Relaxed point defects in Sn3S4 (C2/m)

Each is one defect in a periodic cell, named by the atoms that it adds and removes. Nearby atoms may have rearranged, and its site needn't be the most stable one. Unless it was free, the lattice is the bulk crystal's, which may come from another functional.

One interstitial Cd atom (CdS32Sn24, charge +2), relaxed in r2SCAN+rVV10:
57
Lattice="2.3287 7.5315 -5.846 2.3287 -7.5315 -5.846 -12.6977 0 -6.7256" pbc="T T T"
Sn -4.762 -0.012 -16.577
Sn -6.135 -1.868 -13.939
Sn -6.01 1.853 -13.845
S -3.49 0.003 -13.747
S -7.817 -3.76 -13.319
S -7.843 0.015 -13.32
S -7.81 3.719 -13.336
Sn -10.355 3.802 -12.537
Sn -2.855 -1.877 -12.131
Sn -2.855 1.866 -12.13
S -5.396 -5.649 -11.338
S -5.416 -1.874 -11.33
S -5.392 1.882 -11.264
S -5.399 5.638 -11.331
S -9.72 -5.706 -11.045
S -9.816 5.754 -10.998
S -9.819 -1.952 -10.863
S 2.129 0.015 -10.946
S -9.798 1.929 -10.882
Sn -7.083 -3.765 -10.699
Sn -7.108 3.774 -10.709
S -2.248 -3.745 -10.515
Sn -7.02 -0.002 -10.534
S -2.225 0.002 -10.514
S -2.233 3.741 -10.522
Sn 0.294 1.853 -10.422
Sn 0.421 -1.864 -10.325
Cd 3.492 0.623 -8.77
Sn -8.431 -1.949 -8.102
Sn -8.42 1.933 -8.096
S -5.812 -3.792 -7.895
S -5.796 -0.003 -7.894
S -5.797 3.787 -7.902
Sn -0.928 -3.756 -7.71
Sn -0.961 -0.01 -7.693
Sn -0.952 3.767 -7.721
S 1.777 5.579 -7.556
S 1.759 -5.6 -7.538
S -10.063 -0.006 -7.547
S 1.777 -1.773 -7.424
S 1.679 1.823 -7.377
S -2.647 -5.644 -7.157
S -2.641 -1.898 -7.086
S -2.644 1.888 -7.083
S -2.622 5.654 -7.088
Sn -12.587 -0.025 -6.987
Sn -5.185 -1.907 -6.286
Sn -5.184 1.913 -6.285
Sn 2.311 -3.726 -5.885
Sn 2.203 -0.025 -5.584
S -0.237 -3.812 -5.084
S -0.231 3.776 -5.1
S -0.316 -0.008 -5.026
S -4.582 -0.003 -4.673
Sn -1.944 -1.951 -4.468
Sn -1.955 1.936 -4.478
Sn -3.362 -0.001 -2.051

One interstitial Cd atom (CdS32Sn24), relaxed in r2SCAN+rVV10:
57
Lattice="2.3287 7.5315 -5.846 2.3287 -7.5315 -5.846 -12.6977 0 -6.7256" pbc="T T T"
Sn -4.674 0.014 -16.574
Sn -6.04 -1.818 -14.002
Sn -5.998 1.876 -13.941
S -3.396 0.011 -13.805
S -7.67 -3.766 -13.401
S -7.766 0.011 -13.353
S -7.691 3.766 -13.303
Sn -10.189 -3.765 -12.859
Sn -10.323 -0.001 -12.598
Sn -10.458 3.767 -12.332
Sn -2.806 -1.862 -12.157
Sn -2.81 1.882 -12.156
S -5.338 -5.634 -11.36
S -5.338 -1.896 -11.36
S -5.341 1.885 -11.33
S -5.34 5.646 -11.33
S -9.79 -5.488 -10.975
S -9.79 -2.044 -10.974
S 2.142 0.016 -10.964
S -9.69 1.901 -10.856
S -9.691 5.633 -10.857
Sn -7.085 -3.765 -10.755
Sn -7.003 -0.014 -10.727
Sn -7.053 3.766 -10.623
S -2.168 -3.766 -10.547
S -2.227 0.011 -10.509
S -2.134 3.767 -10.536
Sn 0.363 1.878 -10.383
Sn 0.421 -1.816 -10.315
Cd -11.495 -3.763 -9.676
Sn -8.369 1.818 -8.157
Sn -8.326 -1.876 -8.094
S -5.724 -0.01 -7.96
S -5.822 -3.765 -7.929
S -5.779 3.766 -7.92
Sn -0.896 -3.765 -7.845
Sn -0.941 0.015 -7.738
Sn -0.855 3.768 -7.711
S 1.744 -5.63 -7.611
S 1.743 -1.901 -7.611
S -10.096 -0.01 -7.507
S 1.834 2.045 -7.494
S 1.834 5.489 -7.493
S -2.609 -5.649 -7.147
S -2.609 -1.882 -7.147
S -2.605 1.898 -7.109
S -2.606 5.636 -7.11
Sn -12.653 0.002 -6.752
Sn -5.138 -1.88 -6.311
Sn -5.135 1.862 -6.311
S -0.269 -3.765 -5.167
S -0.186 -0.013 -5.118
S -0.281 3.765 -5.068
S -4.556 -0.01 -4.662
Sn -1.965 -1.874 -4.537
Sn -1.909 1.817 -4.468
Sn -3.27 -0.013 -1.893

One interstitial Cd atom (CdS32Sn24, charge +1, atomic moments summing to 0.7 μB), relaxed in r2SCAN+rVV10:
57
Lattice="2.3287 7.5315 -5.846 2.3287 -7.5315 -5.846 -12.6977 0 -6.7256" pbc="T T T"
Sn -4.691 0.013 -16.562
Sn -6.04 -1.823 -13.983
Sn -6.005 1.886 -13.924
S -3.411 0.015 -13.788
S -7.675 -3.765 -13.402
S -7.764 0.013 -13.342
S -7.711 3.766 -13.3
Sn -10.187 -3.765 -12.859
Sn -10.32 0 -12.599
Sn -10.461 3.766 -12.329
Sn -2.809 -1.861 -12.157
Sn -2.812 1.886 -12.155
S -5.346 -5.641 -11.356
S -5.346 -1.89 -11.356
S -5.347 1.878 -11.317
S -5.347 5.654 -11.317
S -9.793 -5.512 -10.996
S -9.793 -2.018 -10.996
S 2.147 0.016 -10.975
S -9.728 1.863 -10.878
S -9.728 5.669 -10.878
Sn -7.069 -3.766 -10.75
Sn -7.02 -0.013 -10.716
S -2.177 -3.765 -10.55
Sn -7.017 3.766 -10.604
S -2.214 0.014 -10.525
S -2.146 3.766 -10.543
Sn 0.377 1.885 -10.401
Sn 0.424 -1.818 -10.33
Cd -11.493 -3.763 -9.674
Sn -8.333 -1.885 -8.077
Sn -8.369 1.823 -8.138
S -5.808 -3.765 -7.924
Sn -0.936 -3.765 -7.865
S -5.739 -0.014 -7.942
S -5.771 3.766 -7.919
Sn -0.924 0.014 -7.751
Sn -0.885 3.767 -7.721
S 1.779 -5.666 -7.59
S 1.779 -1.865 -7.59
S -10.093 -0.012 -7.496
S 1.837 2.021 -7.47
S 1.837 5.513 -7.47
S -2.606 -5.655 -7.159
S -2.606 -1.875 -7.159
S -2.603 1.889 -7.113
S -2.602 5.644 -7.113
Sn -12.648 0.001 -6.753
Sn -5.14 -1.885 -6.31
Sn -5.138 1.863 -6.311
S -0.242 -3.765 -5.172
S -0.182 -0.014 -5.129
S -0.277 3.767 -5.07
S -4.542 -0.013 -4.679
Sn -1.951 -1.884 -4.555
Sn -1.906 1.82 -4.484
Sn -3.252 -0.012 -1.905
